Relaxed surfaces of NiFe2O4 (Imma)

Miller indices refer to the conventional cell with roughly a = 5.9 Å, b = 5.9 Å, c = 8.3 Å. A slab's termination, or an adsorbate's site, needn't be the most stable one. Unless it was free, the lattice is the bulk crystal's, which may come from another functional.

A (110) slab with H added as an adsorbate (16 Fe, 1 H, 8 Ni and 32 O atoms, net moment 16.9 μB), relaxed in r2SCAN+rVV10 with the first 29 atoms held:
57
Lattice="8.239 0 0 0 8.3015 0 0 0 22.4415" pbc="T T F"
Fe 3.621 1.59 6.727
O 8.153 0.093 6.828
O 6.16 1.944 6.752
O 1.929 2.324 6.826
O 3.87 4.13 6.762
O 4.258 8.193 6.81
Ni 8.151 2.079 6.909
O 0.198 4.048 6.948
O 2.1 6.05 6.856
Ni 4.078 6.168 6.908
O 6.034 6.364 6.93
Fe 6.274 8.284 6.944
Fe 1.973 4.238 6.974
Fe 5.204 3.202 7.736
Fe 1.004 7.256 7.809
O 4.017 2.016 8.792
Fe 6.21 6.208 8.829
O 2.076 0.073 8.925
O 0.037 2.139 8.912
O 4.177 6.233 8.907
Ni 4.117 8.234 8.945
O 6.145 8.23 8.92
Fe 1.986 2.055 9.011
O 2.012 4.074 8.972
Ni 0.006 4.175 8.982
O 6.21 4.206 8.984
O 8.186 6.202 8.978
Fe 7.215 1.031 9.961
Fe 3.095 5.193 9.98
O 4.053 0.015 10.969
O 2.059 2.007 10.962
Ni 4.096 2.048 10.99
O 6.113 2.126 10.975
O 4.139 4.084 11.027
Fe 6.101 4.159 10.966
O 6.2 6.153 10.979
O 2.029 6.301 11.037
Ni 8.236 6.292 10.996
O 0.085 8.295 11.042
Fe 2.091 8.296 10.972
O 8.135 4.224 11.124
Fe 5.136 7.233 12.126
Fe 1.018 3.035 12.186
Fe 6.052 1.919 12.947
Ni 8.205 0.106 13.042
O 4.171 2.147 13.023
O 6.041 3.977 13.042
Ni 4.029 4.109 13.037
Fe 2.181 6.135 12.996
O 2.019 8.265 13.043
O 6.236 0.047 13.085
O 4.032 6.131 13.138
O 8.028 2.074 13.185
O 2.02 4.247 13.184
O 0.238 6.415 13.158
H 2.681 0.616 13.348
Fe 7.656 4.781 13.262

A (110) slab with H added as an adsorbate (16 Fe, 1 H, 8 Ni and 32 O atoms, net moment 17 μB), relaxed in r2SCAN+rVV10 with the first 29 atoms held:
57
Lattice="8.239 0 0 0 8.3015 0 0 0 22.4415" pbc="T T F"
Fe 3.621 1.59 6.727
O 8.153 0.093 6.828
O 6.16 1.944 6.752
O 1.929 2.324 6.826
O 3.87 4.13 6.762
O 4.258 8.193 6.81
Ni 8.151 2.079 6.909
O 0.198 4.048 6.948
O 2.1 6.05 6.856
Ni 4.078 6.168 6.908
O 6.034 6.364 6.93
Fe 6.274 8.284 6.944
Fe 1.973 4.238 6.974
Fe 5.204 3.202 7.736
Fe 1.004 7.256 7.809
O 4.017 2.016 8.792
Fe 6.21 6.208 8.829
O 2.076 0.073 8.925
O 0.037 2.139 8.912
O 4.177 6.233 8.907
Ni 4.117 8.234 8.945
O 6.145 8.23 8.92
Fe 1.986 2.055 9.011
O 2.012 4.074 8.972
Ni 0.006 4.175 8.982
O 6.21 4.206 8.984
O 8.186 6.202 8.978
Fe 7.215 1.031 9.961
Fe 3.095 5.193 9.98
O 2.084 2.006 10.935
O 4.07 0.022 10.973
Ni 4.107 2.053 10.963
O 6.137 2.13 11.019
O 4.153 4.091 11.03
Fe 6.11 4.161 10.957
O 6.204 6.141 11.001
Ni 0.003 6.287 10.995
O 2.032 6.295 11.036
O 0.064 8.3 11.039
Fe 2.102 0.013 11.117
O 8.16 4.193 11.138
Fe 1.214 3.139 12.137
Fe 5.157 7.26 12.142
Fe 5.859 1.935 12.971
O 4.048 2.221 12.996
Ni 4.04 4.179 13.04
Fe 2.173 6.272 13.015
O 1.899 8.166 13.028
Ni 8.183 8.296 13.024
O 6.241 0.117 13.127
O 6.067 3.897 13.096
O 4.05 6.155 13.134
O 0.128 6.311 13.118
Fe 7.751 4.609 13.237
O 2.022 4.341 13.258
O 0.017 2.125 13.401
H 0.502 2.07 14.237

A (110) slab (16 Fe, 8 Ni and 32 O atoms, net moment 16 μB), relaxed in r2SCAN+rVV10 with the first 29 atoms held:
56
Lattice="8.239 0 0 0 8.3015 0 0 0 22.4415" pbc="T T F"
Fe 3.621 1.59 6.727
O 8.153 0.093 6.828
O 6.16 1.944 6.752
O 1.929 2.324 6.826
O 3.87 4.13 6.762
O 4.258 8.193 6.81
Ni 8.151 2.079 6.909
O 0.198 4.048 6.948
O 2.1 6.05 6.856
Ni 4.078 6.168 6.908
O 6.034 6.364 6.93
Fe 6.274 8.284 6.944
Fe 1.973 4.238 6.974
Fe 5.204 3.202 7.736
Fe 1.004 7.256 7.809
O 4.017 2.016 8.792
Fe 6.21 6.208 8.829
O 2.076 0.073 8.925
O 0.037 2.139 8.912
O 4.177 6.233 8.907
Ni 4.117 8.234 8.945
O 6.145 8.23 8.92
Fe 1.986 2.055 9.011
O 2.012 4.074 8.972
Ni 0.006 4.175 8.982
O 6.21 4.206 8.984
O 8.186 6.202 8.978
Fe 7.215 1.031 9.961
Fe 3.095 5.193 9.98
Fe 6.106 4.169 10.931
O 4.066 0.022 10.963
O 2.09 2.018 10.959
Ni 4.126 2.049 10.958
O 6.132 2.149 10.968
O 4.156 4.084 11.029
O 6.195 6.152 11.015
O 2.025 6.295 11.021
Ni 8.236 6.292 10.997
O 0.057 8.292 11.035
Fe 2.09 0.016 11.111
O 8.136 4.208 11.147
Fe 5.123 7.27 12.132
Fe 1.082 3.025 12.203
Ni 8.197 0.056 13.033
Fe 6.093 1.986 12.968
O 4.319 2.174 12.992
Ni 4.031 4.145 13.031
Fe 2.154 6.241 12.997
O 1.915 8.159 13.011
O 6.219 0.174 13.085
O 6.048 3.901 13.111
O 4.033 6.131 13.112
O 0.139 6.333 13.132
O 7.989 2.095 13.179
O 2.041 4.281 13.189
Fe 7.742 4.633 13.218

A (110) slab (16 Fe, 8 Ni and 32 O atoms, net moment 16 μB), relaxed in HSE06+D4 with the first 29 atoms held:
56
Lattice="8.239 0 0 0 8.3015 0 0 0 22.4415" pbc="T T F"
Fe 3.621 1.59 6.727
O 8.153 0.093 6.828
O 6.16 1.944 6.752
O 1.929 2.324 6.826
O 3.87 4.13 6.762
O 4.258 8.193 6.81
Ni 8.151 2.079 6.909
O 0.198 4.048 6.948
O 2.1 6.05 6.856
Ni 4.078 6.168 6.908
O 6.034 6.364 6.93
Fe 6.274 8.284 6.944
Fe 1.973 4.238 6.974
Fe 5.204 3.202 7.736
Fe 1.004 7.256 7.809
O 4.017 2.016 8.792
Fe 6.21 6.208 8.829
O 2.076 0.073 8.925
O 0.037 2.139 8.912
O 4.177 6.233 8.907
Ni 4.117 8.234 8.945
O 6.145 8.23 8.92
Fe 1.986 2.055 9.011
O 2.012 4.074 8.972
Ni 0.006 4.175 8.982
O 6.21 4.206 8.984
O 8.186 6.202 8.978
Fe 7.215 1.031 9.961
Fe 3.095 5.193 9.98
O 0.06 0 11.036
O 4.053 0.014 10.968
O 2.09 2.009 10.951
Ni 4.132 2.041 10.954
O 6.137 2.158 10.976
O 4.158 4.078 11.026
Fe 6.107 4.179 10.955
O 6.174 6.149 11.023
O 2.022 6.289 11.031
Ni 8.221 6.285 11.015
O 8.121 4.201 11.147
Fe 2.08 8.301 11.104
Fe 1.053 3.029 12.134
Fe 5.097 7.274 12.146
Ni 8.207 0.063 13.05
Fe 6.095 1.996 12.963
O 4.359 2.123 13.019
Ni 4.011 4.13 13.037
Fe 2.131 6.248 12.998
O 1.939 8.169 12.992
O 6.206 0.201 13.09
O 6.028 3.879 13.095
O 4.022 6.127 13.136
O 7.974 2.136 13.177
O 1.993 4.252 13.167
O 0.145 6.352 13.178
Fe 7.719 4.659 13.352

A (110) slab with H added as an adsorbate (16 Fe, 1 H, 8 Ni and 32 O atoms, net moment 17 μB), relaxed in HSE06+D4 with the first 29 atoms held:
57
Lattice="8.239 0 0 0 8.3015 0 0 0 22.4415" pbc="T T F"
Fe 3.621 1.59 6.727
O 8.153 0.093 6.828
O 6.16 1.944 6.752
O 1.929 2.324 6.826
O 3.87 4.13 6.762
O 4.258 8.193 6.81
Ni 8.151 2.079 6.909
O 0.198 4.048 6.948
O 2.1 6.05 6.856
Ni 4.078 6.168 6.908
O 6.034 6.364 6.93
Fe 6.274 8.284 6.944
Fe 1.973 4.238 6.974
Fe 5.204 3.202 7.736
Fe 1.004 7.256 7.809
O 4.017 2.016 8.792
Fe 6.21 6.208 8.829
O 2.076 0.073 8.925
O 0.037 2.139 8.912
O 4.177 6.233 8.907
Ni 4.117 8.234 8.945
O 6.145 8.23 8.92
Fe 1.986 2.055 9.011
O 2.012 4.074 8.972
Ni 0.006 4.175 8.982
O 6.21 4.206 8.984
O 8.186 6.202 8.978
Fe 7.215 1.031 9.961
Fe 3.095 5.193 9.98
O 2.053 1.992 10.945
O 4.032 0.001 10.972
Ni 4.098 2.041 10.998
O 6.12 2.129 10.984
O 4.142 4.086 11.022
Fe 6.1 4.156 10.985
O 6.186 6.142 10.988
O 2.023 6.301 11.047
Ni 8.223 6.285 11.006
O 0.091 8.296 11.039
Fe 2.08 8.284 10.973
O 8.121 4.217 11.143
Fe 5.116 7.233 12.134
Fe 1.012 3.024 12.154
Fe 6.042 1.92 12.953
O 4.166 2.109 13.035
O 6.021 3.962 13.049
Fe 2.162 6.143 12.999
O 2.036 8.278 13.024
O 6.226 0.043 13.092
Ni 8.208 0.111 13.057
Ni 4.008 4.08 13.061
O 8.036 2.091 13.184
O 1.972 4.25 13.173
O 4.009 6.135 13.16
O 0.251 6.436 13.214
H 2.711 0.62 13.315
Fe 7.607 4.828 13.35
